Relaxed structures: P-3m1 Mg3Nb6O11(0001) on Pn-3m Cu2O(111)

2 cells of Mg3Nb6O11(0001) on 2 of Cu2O(111), with [2-1-10] along [10-1]; the film is strained by −0.6% and −0.6% in the plane and +0.5% along its normal. The learned potential PET-MAD placed the film on the substrate, for up to three pairs of terminations. DFT then relaxed up to 6 Å on each side of the interface, with the rest of the substrate held and the rest of the film rigid, and the same atoms of each slab alone.

The interface (72 Cu, 18 Mg, 36 Nb and 102 O atoms), relaxed in r2SCAN+rVV10:
228
Lattice="5.996 0 0 0 10.3853 0 0 0 57.6" pbc="T T F"
O 3 1.224 6.825
O 0.002 6.417 6.825
Cu 1.522 0.423 7.48
Cu 4.491 0.457 7.495
Cu 2.971 2.905 7.49
Cu 1.493 5.65 7.495
Cu 4.52 5.616 7.48
Cu 5.969 8.097 7.49
Cu 0.071 2.359 7.716
Cu 3.069 7.552 7.716
O 2.999 4.689 7.98
O 0.001 9.882 7.98
O 5.981 3.45 9.267
O 2.983 8.642 9.267
Cu 3.003 4.962 9.817
Cu 5.989 5.174 9.845
Cu 0.005 10.155 9.817
Cu 2.991 10.367 9.845
Cu 1.473 2.615 9.947
Cu 4.501 2.601 9.932
Cu 1.503 7.794 9.932
Cu 4.471 7.808 9.947
O 2.986 1.71 10.454
O 5.984 6.903 10.454
O 0 0 11.651
O 2.998 5.193 11.651
Cu 0 1.731 12.263
Cu 2.998 1.731 12.263
Cu 1.499 4.327 12.263
Cu 4.497 4.327 12.263
Cu 0 6.923 12.263
Cu 2.998 6.923 12.263
Cu 1.499 9.52 12.263
Cu 4.497 9.52 12.263
O 0 3.462 12.875
O 2.998 8.654 12.875
O 2.998 1.731 14.099
O 0 6.923 14.099
Cu 1.499 0.865 14.711
Cu 4.497 0.865 14.711
Cu 0 3.462 14.711
Cu 2.998 3.462 14.711
Cu 1.499 6.058 14.711
Cu 4.497 6.058 14.711
Cu 0 8.654 14.711
Cu 2.998 8.654 14.711
O 0 0 15.323
O 2.998 5.193 15.323
O 0 3.462 16.547
O 2.998 8.654 16.547
Cu 0 0 17.158
Cu 2.998 0 17.158
Cu 1.499 2.596 17.158
Cu 4.497 2.596 17.158
Cu 0 5.193 17.158
Cu 2.998 5.193 17.158
Cu 1.499 7.789 17.158
Cu 4.497 7.789 17.158
O 2.998 1.731 17.77
O 0 6.923 17.77
O 0 0 18.994
O 2.998 5.193 18.994
Cu 0 1.731 19.606
Cu 2.998 1.731 19.606
Cu 1.499 4.327 19.606
Cu 4.497 4.327 19.606
Cu 0 6.923 19.606
Cu 2.998 6.923 19.606
Cu 1.499 9.52 19.606
Cu 4.497 9.52 19.606
O 0 3.462 20.218
O 2.998 8.654 20.218
O 2.998 1.731 21.442
O 0 6.923 21.442
Cu 1.499 0.865 22.054
Cu 4.497 0.865 22.054
Cu 0 3.462 22.054
Cu 2.998 3.462 22.054
Cu 1.499 6.058 22.054
Cu 4.497 6.058 22.054
Cu 0 8.654 22.054
Cu 2.998 8.654 22.054
O 5.995 0.011 22.655
O 2.998 5.178 22.707
O 0.165 3.187 23.872
O 2.828 8.925 23.869
Cu 5.993 5.027 24.181
Cu 1.316 7.874 24.21
Cu 4.288 7.856 24.217
Cu 3.261 4.982 24.547
O 5.775 6.846 24.507
Cu 0.038 10.361 24.489
Cu 4.641 2.421 24.703
Cu 1.748 2.516 24.684
Cu 3.069 0.165 24.764
O 3.178 1.775 25.701
Cu 2.595 6.874 26.074
Cu 1.446 4.729 26.215
O 0.173 10.178 26.317
Cu 0.19 6.853 26.43
Cu 5.084 4.213 26.502
O 3.444 5.058 26.453
Cu 4.683 9.189 26.624
Cu 0.303 1.557 26.728
Cu 1.637 9.15 26.7
O 0.564 3.298 27.165
O 3.208 8.316 27.181
Cu 3.259 1.637 27.636
Mg 3.266 5.094 28.388
Mg 0.309 3.389 29.061
Mg 3.284 8.473 29.083
O 3.288 1.605 29.537
O 1.922 4.289 29.631
O 4.665 4.282 29.609
O 3.295 6.627 29.648
O 0.288 1.599 29.721
O 1.749 9.405 29.716
O 4.824 9.4 29.718
O 0.297 6.78 29.909
Nb 1.68 0.676 30.826
Nb 4.896 0.673 30.826
Nb 3.296 3.41 30.916
Nb 0.291 8.672 30.868
Nb 1.886 5.875 30.965
Nb 4.704 5.873 30.955
O 1.793 2.472 32.065
O 4.789 2.47 32.067
O 0.295 5.029 32.077
O 1.799 7.657 32.093
O 4.784 7.654 32.093
O 3.289 10.28 32.075
Nb 0.292 1.467 33.193
Nb 1.903 4.247 33.217
Nb 4.678 4.25 33.215
Nb 3.292 6.679 33.226
Nb 1.684 9.466 33.198
Nb 4.895 9.464 33.199
O 0.287 3.334 34.405
O 3.285 8.527 34.405
O 1.699 0.684 34.513
O 4.884 0.681 34.513
O 3.293 3.439 34.514
O 1.886 5.873 34.513
O 4.697 5.876 34.513
O 0.295 8.632 34.514
Mg 3.294 1.6 35.245
Mg 0.296 6.793 35.245
Mg 3.292 5.063 35.805
Mg 0.294 10.255 35.805
Mg 0.289 3.334 36.362
Mg 3.287 8.527 36.362
O 0.295 1.495 37.093
O 1.884 4.252 37.093
O 4.697 4.253 37.1
O 3.293 6.687 37.093
O 1.699 9.446 37.1
O 4.882 9.444 37.093
O 3.296 1.601 37.203
O 0.298 6.793 37.203
Nb 1.682 0.682 38.397
Nb 4.915 0.665 38.403
Nb 3.284 3.459 38.399
Nb 1.917 5.858 38.403
Nb 4.68 5.874 38.397
Nb 0.286 8.652 38.399
O 1.789 2.469 39.545
O 4.797 2.471 39.544
O 0.293 5.061 39.546
O 1.799 7.664 39.544
O 4.787 7.662 39.545
O 3.291 10.254 39.546
Nb 0.298 1.476 40.696
Nb 1.905 4.253 40.698
Nb 4.667 4.271 40.687
Nb 3.296 6.669 40.696
Nb 4.903 9.446 40.698
Nb 1.669 9.464 40.687
O 0.287 3.334 41.889
O 3.285 8.527 41.889
O 1.699 0.684 41.997
O 4.884 0.681 41.997
O 3.293 3.439 41.998
O 1.886 5.873 41.997
O 4.697 5.876 41.997
O 0.295 8.632 41.998
Mg 3.294 1.6 42.729
Mg 0.296 6.793 42.729
Mg 3.292 5.063 43.289
Mg 0.294 10.255 43.289
Mg 0.289 3.334 43.846
Mg 3.287 8.527 43.846
O 0.295 1.495 44.577
O 1.884 4.252 44.577
O 4.697 4.253 44.584
O 3.293 6.687 44.577
O 1.699 9.446 44.584
O 4.882 9.444 44.577
O 3.296 1.601 44.687
O 0.298 6.793 44.687
Nb 1.682 0.677 45.874
Nb 4.904 0.674 45.873
Nb 3.291 3.469 45.89
Nb 1.907 5.858 45.89
Nb 4.68 5.862 45.889
Nb 0.294 8.652 45.88
O 1.793 2.464 47.019
O 4.784 2.463 47.021
O 0.292 5.064 47.03
O 1.776 7.659 47.042
O 4.802 7.659 47.039
O 3.289 10.278 47.038
Nb 0.294 1.494 48.151
Nb 1.902 4.259 48.235
Nb 4.685 4.258 48.232
Nb 3.293 6.667 48.226
Nb 1.688 9.459 48.161
Nb 4.898 9.458 48.162
O 0.294 3.305 49.239
O 3.292 8.556 49.221
O 3.293 3.351 49.382
O 1.842 5.907 49.408
O 4.743 5.906 49.403
O 1.679 0.678 49.503
O 4.905 0.678 49.505
O 0.293 8.703 49.554
Mg 0.294 6.834 49.873
Mg 3.292 1.576 50.006
Mg 0.293 10.316 50.79

The strained slab of P-3m1 Mg3Nb6O11(0001) alone (18 Mg, 36 Nb and 66 O atoms), relaxed in r2SCAN+rVV10:
120
Lattice="5.996 0 0 0 10.3853 0 0 0 35.84" pbc="T T F"
Mg 3.292 5.013 6.739
Mg 0.294 3.336 7.561
Mg 3.293 8.486 7.575
O 1.918 4.25 7.94
O 4.667 4.25 7.939
O 3.292 6.611 7.912
O 0.295 1.548 8.085
O 1.743 9.394 8.067
O 4.843 9.394 8.068
O 3.294 1.605 8.232
O 0.295 6.751 8.234
Nb 1.685 0.651 9.241
Nb 4.902 0.651 9.243
Nb 0.294 8.637 9.235
Nb 3.293 3.4 9.317
Nb 1.883 5.865 9.309
Nb 4.702 5.866 9.308
O 4.795 2.467 10.45
O 0.294 5.03 10.428
O 1.8 7.637 10.446
O 4.783 7.637 10.446
O 1.79 2.467 10.45
O 3.292 10.241 10.459
Nb 0.294 1.458 11.58
Nb 1.903 4.244 11.587
Nb 4.681 4.246 11.586
Nb 3.291 6.665 11.584
Nb 1.681 9.448 11.575
Nb 4.902 9.447 11.576
O 0.288 3.323 12.778
O 3.286 8.516 12.778
O 1.7 0.673 12.885
O 4.885 0.67 12.885
O 3.294 3.428 12.886
O 1.887 5.863 12.885
O 4.698 5.866 12.885
O 0.296 8.621 12.886
Mg 3.295 1.589 13.618
Mg 0.297 6.782 13.618
Mg 3.293 5.052 14.178
Mg 0.295 10.245 14.178
Mg 0.29 3.323 14.735
Mg 3.288 8.516 14.735
O 0.296 1.484 15.465
O 1.885 4.241 15.465
O 4.698 4.243 15.472
O 3.295 6.677 15.465
O 1.7 9.435 15.472
O 4.883 9.434 15.465
O 3.297 1.59 15.575
O 0.299 6.783 15.575
Nb 1.683 0.671 16.769
Nb 4.916 0.654 16.775
Nb 3.285 3.449 16.771
Nb 1.918 5.847 16.775
Nb 4.681 5.864 16.769
Nb 0.287 8.641 16.771
O 1.79 2.459 17.918
O 4.798 2.46 17.917
O 0.294 5.05 17.919
O 1.8 7.653 17.917
O 4.788 7.651 17.918
O 3.292 10.243 17.919
Nb 0.299 1.465 19.068
Nb 1.906 4.242 19.07
Nb 4.668 4.261 19.059
Nb 3.297 6.658 19.068
Nb 4.904 9.435 19.07
Nb 1.67 9.453 19.059
O 0.288 3.323 20.262
O 3.286 8.516 20.262
O 1.7 0.673 20.369
O 4.885 0.67 20.369
O 3.294 3.428 20.37
O 1.887 5.863 20.369
O 4.698 5.866 20.369
O 0.296 8.621 20.37
Mg 3.295 1.589 21.102
Mg 0.297 6.782 21.102
Mg 3.293 5.052 21.662
Mg 0.295 10.245 21.662
Mg 0.29 3.323 22.219
Mg 3.288 8.516 22.219
O 0.296 1.484 22.949
O 1.885 4.241 22.949
O 3.295 6.677 22.949
O 4.883 9.434 22.949
O 4.698 4.243 22.956
O 1.7 9.435 22.956
O 3.297 1.59 23.059
O 0.299 6.783 23.059
Nb 1.683 0.667 24.246
Nb 4.905 0.663 24.246
Nb 3.292 3.458 24.263
Nb 1.908 5.848 24.262
Nb 4.681 5.852 24.261
Nb 0.295 8.642 24.252
O 1.794 2.453 25.392
O 4.785 2.453 25.393
O 0.293 5.053 25.402
O 1.777 7.648 25.414
O 4.803 7.648 25.411
O 3.29 10.268 25.41
Nb 0.296 1.483 26.523
Nb 1.689 9.449 26.534
Nb 4.899 9.448 26.535
Nb 1.903 4.248 26.608
Nb 4.686 4.247 26.605
Nb 3.294 6.656 26.599
O 0.295 3.295 27.611
O 3.293 8.546 27.594
O 3.294 3.34 27.754
O 1.843 5.897 27.78
O 4.744 5.895 27.776
O 1.681 0.667 27.875
O 4.906 0.667 27.878
O 0.294 8.692 27.926
Mg 0.295 6.823 28.246
Mg 3.293 1.565 28.379
Mg 0.294 10.306 29.162
